Relaxed crystal structures

Nd2Co2Ga (Immm), relaxed in r2SCAN:
{"group": "Immm", "cell": {"a": 4.303, "b": 5.058, "c": 9.326}, "sites": [["Nd", "4i", 0, 0, 0.3108], ["Co", "4g", 0, 0.2641, 0], ["Ga", "2b", 0, 0.5, 0.5]]}

Gd2Co2Cu (Immm), relaxed in r2SCAN:
{"group": "Immm", "cell": {"a": 4.432, "b": 4.785, "c": 8.657}, "sites": [["Gd", "4i", 0, 0, 0.3077], ["Co", "4g", 0, 0.2532, 0], ["Cu", "2b", 0, 0.5, 0.5]]}

Er2Co2Al (Immm), relaxed in r2SCAN:
{"group": "Immm", "cell": {"a": 4.087, "b": 5.299, "c": 8.327}, "sites": [["Er", "4i", 0, 0, 0.2945], ["Co", "4g", 0, 0.2859, 0], ["Al", "2b", 0, 0.5, 0.5]]}

Er2FeCo2 (Immm), relaxed in r2SCAN:
{"group": "Immm", "cell": {"a": 3.97, "b": 5.18, "c": 8.427}, "sites": [["Er", "4i", 0, 0, 0.298], ["Fe", "2b", 0, 0.5, 0.5], ["Co", "4g", 0, 0.2702, 0]]}

CeNd2Os2 (Immm), relaxed in r2SCAN:
{"group": "Immm", "cell": {"a": 4.304, "b": 5.767, "c": 9.688}, "sites": [["Ce", "2a", 0, 0, 0], ["Nd", "4j", 0.5, 0, 0.3041], ["Os", "4h", 0, 0.2321, 0.5]]}

Nd2LuOs2 (Immm), relaxed in r2SCAN:
{"group": "Immm", "cell": {"a": 4.441, "b": 6.085, "c": 8.978}, "sites": [["Lu", "2a", 0, 0, 0], ["Nd", "4j", 0.5, 0, 0.2937], ["Os", "4h", 0, 0.2013, 0.5]]}

CeNd2Os2 (Immm), relaxed in PBEsol:
{"group": "Immm", "cell": {"a": 4.288, "b": 5.686, "c": 9.531}, "sites": [["Ce", "2a", 0, 0, 0], ["Nd", "4j", 0.5, 0, 0.304], ["Os", "4h", 0, 0.234, 0.5]]}

Nd2Os2Ga (Immm), relaxed in r2SCAN:
{"group": "Immm", "cell": {"a": 4.374, "b": 5.344, "c": 9.396}, "sites": [["Nd", "4i", 0, 0, 0.3043], ["Os", "4g", 0, 0.2757, 0], ["Ga", "2b", 0, 0.5, 0.5]]}
